Relaxed structures: P4/nmm BiOCl(001) on I-4 Cu2ZnSnS4(100)

4 cells of BiOCl(001) on 1 of Cu2ZnSnS4(100), with [110] along [010]; the film is strained by −2.0% and −2.2% in the plane and +3.2% along its normal. The learned potential PET-MAD placed the film on the substrate, for up to three pairs of terminations. DFT then relaxed up to 6 Å on each side of the interface, with the rest of the substrate held and the rest of the film rigid, and the same atoms of each slab alone.

The interface (24 Bi, 24 Cl, 18 Cu, 24 O, 36 S, 9 Sn and 9 Zn atoms), relaxed in r2SCAN+rVV10:
144
Lattice="5.3958 0 0 0 10.7689 0 0 0 60.48" pbc="T T F"
S 1.429 9.623 6.508
S 3.938 6.584 6.572
Sn 2.661 8.156 7.821
Cu 0.255 10.191 8.214
Zn 5.148 5.97 8.272
Cu 2.686 2.675 9.039
S 1.24 1.166 9.365
S 4.138 4.163 9.417
S 1.423 6.748 9.515
S 4.058 9.38 9.496
Cu 2.729 5.372 10.792
Cu 0.019 8.05 10.776
Zn 2.709 10.719 10.79
Sn 0.029 2.676 10.881
S 4.102 6.687 12.092
S 1.262 9.462 12.13
S 1.463 4.11 12.226
S 3.975 1.28 12.255
Cu 0 0 13.518
Cu 2.698 2.692 13.518
Zn 0 5.385 13.518
Sn 2.698 8.077 13.518
S 1.393 1.3 14.789
S 3.968 4.085 14.823
S 1.305 6.684 14.946
S 4.125 9.469 14.911
Zn 2.698 0 16.216
Sn 0 2.692 16.216
Cu 2.698 5.385 16.216
Cu 0 8.077 16.216
S 4.091 6.684 17.487
S 1.27 9.469 17.521
S 4.003 1.3 17.644
S 1.428 4.085 17.609
Cu 0 0 18.914
Cu 2.698 2.692 18.914
Zn 0 5.385 18.914
Sn 2.698 8.077 18.914
S 1.393 1.3 20.184
S 3.968 4.085 20.219
S 1.305 6.684 20.342
S 4.125 9.469 20.307
Zn 2.698 0 21.612
Sn 0 2.692 21.612
Cu 2.698 5.385 21.612
Cu 0 8.077 21.612
S 4.091 6.684 22.882
S 1.27 9.469 22.917
S 4.003 1.3 23.04
S 1.428 4.085 23.005
Cu 0 0 24.31
Cu 2.698 2.692 24.31
Zn 0 5.385 24.31
Sn 2.698 8.077 24.31
S 1.425 1.28 25.58
S 3.93 4.111 25.603
S 1.29 6.683 25.734
S 4.142 9.463 25.695
Sn 5.358 2.67 26.936
Cu 2.64 5.347 27.035
Cu 5.368 8.049 27.045
Zn 2.717 10.735 27.04
S 3.957 6.746 28.282
S 1.366 9.365 28.291
S 1.246 4.141 28.418
S 4.16 1.188 28.485
Cu 2.707 2.681 28.875
Zn 0.205 5.943 29.524
Cu 5.196 10.206 29.541
Sn 2.736 8.152 29.983
S 1.462 6.559 31.187
S 3.97 9.675 31.228
Cl 4.035 1.409 33.431
Cl 1.315 3.996 33.414
Cl 4.04 6.71 33.46
Cl 1.317 9.447 33.477
Bi 1.324 6.733 34.827
Bi 4.025 9.432 34.813
Bi 1.325 1.358 34.852
Bi 4.024 4.037 34.856
O 2.679 0.007 36.117
O 5.369 0.007 36.116
O 2.674 2.698 36.13
O 5.373 2.698 36.13
O 2.671 5.389 36.122
O 5.378 5.389 36.12
O 2.677 8.081 36.103
O 5.372 8.08 36.103
Bi 4.023 1.343 37.408
Bi 1.327 4.049 37.412
Bi 4.023 6.741 37.39
Bi 1.327 9.425 37.385
Cl 1.326 1.351 38.772
Cl 4.024 4.043 38.772
Cl 1.326 6.736 38.772
Cl 4.024 9.428 38.772
Cl 4.024 1.352 41.037
Cl 1.326 4.044 41.037
Cl 4.024 6.737 41.037
Cl 1.326 9.429 41.037
Bi 1.323 1.352 42.409
Bi 4.02 4.044 42.409
Bi 1.323 6.736 42.409
Bi 4.02 9.428 42.409
O 2.672 0.005 43.699
O 5.369 0.004 43.697
O 2.671 2.696 43.697
O 5.37 2.697 43.699
O 2.672 5.389 43.699
O 5.369 5.388 43.697
O 2.671 8.08 43.697
O 5.37 8.082 43.699
Bi 4.025 1.352 44.986
Bi 1.327 4.044 44.986
Bi 4.025 6.737 44.986
Bi 1.327 9.429 44.986
Cl 1.326 1.351 46.359
Cl 4.024 4.043 46.359
Cl 1.326 6.736 46.359
Cl 4.024 9.428 46.359
Cl 4.024 1.352 48.623
Cl 1.326 4.044 48.623
Cl 4.024 6.737 48.623
Cl 1.326 9.429 48.623
Bi 1.321 1.356 50.003
Bi 4.019 4.048 50.003
Bi 1.321 6.74 50.003
Bi 4.019 9.433 50.003
O 2.671 0.007 51.283
O 5.369 0.007 51.282
O 2.671 2.7 51.282
O 5.369 2.7 51.283
O 2.671 5.392 51.283
O 5.369 5.392 51.282
O 2.671 8.084 51.282
O 5.369 8.084 51.283
Bi 4.021 1.353 52.566
Bi 1.323 4.046 52.566
Bi 4.021 6.738 52.566
Bi 1.323 9.43 52.566
Cl 1.323 1.354 53.98
Cl 4.021 4.046 53.98
Cl 1.323 6.738 53.98
Cl 4.021 9.431 53.98

The strained slab of P4/nmm BiOCl(001) alone (24 Bi, 24 Cl and 24 O atoms), relaxed in r2SCAN+rVV10:
72
Lattice="5.3958 0 0 0 10.7689 0 0 0 33.6" pbc="T T F"
Cl 4.024 1.352 6.519
Cl 1.327 4.042 6.52
Cl 4.025 6.737 6.519
Cl 1.326 9.428 6.518
Bi 1.325 1.351 7.934
Bi 4.023 4.044 7.932
Bi 1.325 6.736 7.932
Bi 4.023 9.428 7.933
O 2.672 0.005 9.217
O 5.372 0.004 9.216
O 2.673 2.699 9.216
O 5.37 2.7 9.217
O 2.672 5.39 9.217
O 5.371 5.389 9.215
O 2.673 8.081 9.215
O 5.37 8.082 9.217
Bi 4.021 1.354 10.496
Bi 1.323 4.046 10.497
Bi 4.021 6.738 10.497
Bi 1.323 9.43 10.497
Cl 1.328 1.349 11.874
Cl 4.026 4.042 11.874
Cl 1.328 6.734 11.874
Cl 4.026 9.426 11.874
Cl 4.025 1.35 14.138
Cl 1.327 4.043 14.138
Cl 4.025 6.735 14.138
Cl 1.327 9.427 14.138
Bi 1.324 1.35 15.511
Bi 4.022 4.042 15.511
Bi 1.324 6.734 15.511
Bi 4.022 9.427 15.511
O 2.673 0.003 16.8
O 5.371 0.002 16.798
O 2.673 2.694 16.798
O 5.371 2.695 16.8
O 2.673 5.388 16.8
O 5.371 5.386 16.798
O 2.673 8.079 16.798
O 5.371 8.08 16.8
Bi 4.026 1.35 18.087
Bi 1.328 4.043 18.087
Bi 4.026 6.735 18.087
Bi 1.328 9.427 18.087
Cl 1.328 1.349 19.46
Cl 4.026 4.042 19.46
Cl 1.328 6.734 19.46
Cl 4.026 9.426 19.46
Cl 4.025 1.35 21.724
Cl 1.327 4.043 21.724
Cl 4.025 6.735 21.724
Cl 1.327 9.427 21.724
Bi 1.323 1.354 23.105
Bi 4.021 4.046 23.105
Bi 1.323 6.739 23.105
Bi 4.021 9.431 23.105
O 2.673 0.006 24.385
O 5.37 0.006 24.383
O 2.672 2.698 24.383
O 5.371 2.698 24.385
O 2.673 5.39 24.385
O 5.37 5.39 24.383
O 2.672 8.082 24.383
O 5.371 8.082 24.385
Bi 4.022 1.351 25.667
Bi 1.324 4.044 25.667
Bi 4.022 6.736 25.667
Bi 1.324 9.428 25.667
Cl 1.325 1.352 27.082
Cl 4.023 4.044 27.082
Cl 1.325 6.737 27.082
Cl 4.023 9.429 27.082

The interface (24 Bi, 24 Cl, 18 Cu, 24 O, 36 S, 9 Sn and 9 Zn atoms), relaxed in r2SCAN+rVV10:
144
Lattice="5.3958 0 0 0 10.7689 0 0 0 60.48" pbc="T T F"
S 1.843 4.797 6.838
S 3.369 6.274 6.942
Sn 2.123 8.341 8.053
Zn 5.387 5.524 8.228
Cu 2.264 3.329 8.428
Cu 0.347 10.395 8.818
S 1.499 1.409 9.361
S 4.068 4.079 9.514
S 4.008 9.297 9.526
S 1.252 6.74 9.736
Cu 2.706 5.37 10.831
Zn 2.773 10.751 10.824
Sn 0.036 2.68 10.916
Cu 5.345 8.118 10.979
S 4.066 6.667 12.183
S 1.294 9.521 12.193
S 4.011 1.289 12.309
S 1.458 4.083 12.292
Cu 0 0 13.589
Cu 2.698 2.692 13.589
Zn 0 5.385 13.589
Sn 2.698 8.077 13.589
S 1.393 1.3 14.859
S 3.968 4.085 14.894
S 1.305 6.684 15.016
S 4.125 9.469 14.981
Zn 2.698 0 16.286
Sn 0 2.692 16.286
Cu 2.698 5.385 16.286
Cu 0 8.077 16.286
S 4.091 6.684 17.557
S 1.27 9.469 17.592
S 4.003 1.3 17.714
S 1.428 4.085 17.679
Cu 0 0 18.984
Cu 2.698 2.692 18.984
Zn 0 5.385 18.984
Sn 2.698 8.077 18.984
S 1.393 1.3 20.255
S 3.968 4.085 20.29
S 1.305 6.684 20.412
S 4.125 9.469 20.377
Zn 2.698 0 21.682
Sn 0 2.692 21.682
Cu 2.698 5.385 21.682
Cu 0 8.077 21.682
S 4.091 6.684 22.953
S 1.27 9.469 22.987
S 4.003 1.3 23.11
S 1.428 4.085 23.075
Cu 0 0 24.38
Cu 2.698 2.692 24.38
Zn 0 5.385 24.38
Sn 2.698 8.077 24.38
S 1.387 1.284 25.655
S 3.933 4.089 25.68
S 1.319 6.685 25.79
S 4.104 9.517 25.776
Sn 5.339 2.657 27.037
Cu 0.062 8.161 27.023
Cu 2.695 5.42 27.119
Zn 2.603 10.729 27.129
S 4.171 6.757 28.227
S 1.334 4.068 28.4
S 1.418 9.293 28.475
S 3.893 1.366 28.6
Cu 5.134 10.446 29.18
Cu 3.069 3.226 29.512
Zn 0.051 5.526 29.691
Sn 3.337 8.376 29.943
S 2.02 6.263 30.932
S 3.557 4.746 30.985
Cl 4.08 1.505 33.076
Cl 1.439 9.558 33.051
Cl 1.26 4.079 33.203
Cl 4.245 6.993 33.209
Bi 1.401 1.493 34.548
Bi 4.102 4.173 34.517
Bi 1.422 6.895 34.525
Bi 4.121 9.592 34.551
O 0.064 0.152 35.838
O 2.761 0.152 35.822
O 0.027 2.84 35.809
O 2.734 2.831 35.814
O 0.061 5.538 35.791
O 2.759 5.538 35.823
O 0.099 8.235 35.809
O 2.785 8.244 35.812
Bi 4.098 1.502 37.112
Bi 1.404 4.199 37.085
Bi 4.117 6.876 37.084
Bi 1.424 9.573 37.112
Cl 1.412 1.499 38.468
Cl 4.109 4.191 38.468
Cl 1.412 6.883 38.468
Cl 4.109 9.576 38.468
Cl 4.109 1.5 40.732
Cl 1.411 4.192 40.732
Cl 4.109 6.884 40.732
Cl 1.411 9.577 40.732
Bi 1.408 1.5 42.105
Bi 4.106 4.192 42.105
Bi 1.408 6.884 42.105
Bi 4.106 9.576 42.105
O 0.059 0.152 43.392
O 2.757 0.153 43.394
O 0.059 2.845 43.394
O 2.757 2.844 43.392
O 0.059 5.536 43.392
O 2.757 5.537 43.394
O 0.059 8.229 43.394
O 2.757 8.228 43.392
Bi 4.11 1.5 44.681
Bi 1.412 4.192 44.681
Bi 4.11 6.885 44.681
Bi 1.412 9.577 44.681
Cl 1.412 1.499 46.054
Cl 4.109 4.191 46.054
Cl 1.412 6.883 46.054
Cl 4.109 9.576 46.054
Cl 4.109 1.5 48.318
Cl 1.411 4.192 48.318
Cl 4.109 6.884 48.318
Cl 1.411 9.577 48.318
Bi 1.407 1.504 49.699
Bi 4.104 4.196 49.699
Bi 1.407 6.888 49.699
Bi 4.104 9.581 49.699
O 0.058 0.155 50.977
O 2.757 0.155 50.979
O 0.059 2.848 50.979
O 2.756 2.848 50.977
O 0.058 5.54 50.977
O 2.757 5.54 50.979
O 0.059 8.232 50.979
O 2.756 8.232 50.977
Bi 4.106 1.501 52.261
Bi 1.408 4.194 52.261
Bi 4.106 6.886 52.261
Bi 1.408 9.578 52.261
Cl 1.409 1.502 53.675
Cl 4.107 4.194 53.675
Cl 1.409 6.886 53.675
Cl 4.107 9.579 53.675
